Relaxed crystal structures

Sr2CuO3Cl (P4/nmm), relaxed in r2SCAN+U+rVV10:
{"group": "P4/nmm", "origin": 2, "cell": {"a": 3.878, "c": 14.188}, "sites": [["Sr", "2c", 0.25, 0.25, 0.0985], ["Sr", "2c", 0.25, 0.25, 0.3424], ["Cu", "2c", 0.25, 0.25, 0.7892], ["O", "2c", 0.25, 0.25, 0.9262], ["O", "4f", 0.75, 0.25, 0.2269], ["Cl", "2c", 0.25, 0.25, 0.5759]]}

NaCu(SO4)F (C2/c), relaxed in r2SCAN+U+rVV10:
{"group": "C2/c", "cell": {"a": 6.676, "b": 8.506, "c": 6.808, "beta": 110.24}, "sites": [["Na", "4e", 0, 0.3494, 0.25], ["Cu", "4a", 0, 0, 0], ["S", "4e", 0, 0.6953, 0.25], ["O", "8f", 0.1166, 0.2019, 0.6461], ["O", "8f", 0.1518, 0.4045, 0.909], ["F", "4e", 0, 0.0934, 0.25]]}

K2Cu3Ge5O14 (P-1), relaxed in r2SCAN+U+rVV10:
{"group": "P-1", "cell": {"a": 6.151, "b": 7.111, "c": 7.779, "alpha": 82.16, "beta": 72.15, "gamma": 80.81}, "sites": [["K", "2i", 0.271, 0.5105, 0.8403], ["Cu", "1a", 0, 0, 0], ["Cu", "2i", 0.3415, 0.0228, 0.6714], ["Ge", "1d", 0.5, 0, 0], ["Ge", "2i", 0.1738, 0.7315, 0.3045], ["Ge", "2i", 0.2094, 0.2621, 0.3139], ["O", "2i", 0.0577, 0.1835, 0.7798], ["O", "2i", 0.0825, 0.724, 0.5461], ["O", "2i", 0.2275, 0.1716, 0.113], ["O", "2i", 0.2652, 0.499, 0.233], ["O", "2i", 0.3157, 0.8868, 0.907], ["O", "2i", 0.399, 0.1655, 0.4373], ["O", "2i", 0.4309, 0.8302, 0.2202]]}

KCu2H3P2O8F2 (C2/m), relaxed in r2SCAN+U+rVV10:
{"group": "C2/m", "cell": {"a": 9.026, "b": 6.306, "c": 7.709, "beta": 117.97}, "sites": [["K", "2a", 0, 0, 0], ["Cu", "4f", 0.25, 0.25, 0.5], ["H", "2c", 0, 0, 0.5], ["H", "4i", 0.196, 0, 0.7123], ["P", "4i", 0.4333, 0, 0.2372], ["O", "4i", 0.1514, 0, 0.5711], ["O", "4i", 0.3119, 0, 0.3195], ["O", "8j", 0.0335, 0.2974, 0.269], ["F", "4i", 0.314, 0, 0.0035]]}

NdCu3Fe4O12 (Im-3), relaxed in r2SCAN+U+rVV10:
{"group": "Im-3", "cell": {"a": 7.384}, "sites": [["Nd", "2a", 0, 0, 0], ["Cu", "6b", 0, 0.5, 0.5], ["Fe", "8c", 0.25, 0.25, 0.25], ["O", "24g", 0, 0.167, 0.3104]]}

SrCu3Sn4O12 (Im-3), relaxed in r2SCAN+U+rVV10:
{"group": "Im-3", "cell": {"a": 7.677}, "sites": [["Sr", "2a", 0, 0, 0], ["Cu", "6b", 0, 0.5, 0.5], ["Sn", "8c", 0.25, 0.25, 0.25], ["O", "24g", 0, 0.1731, 0.3096]]}
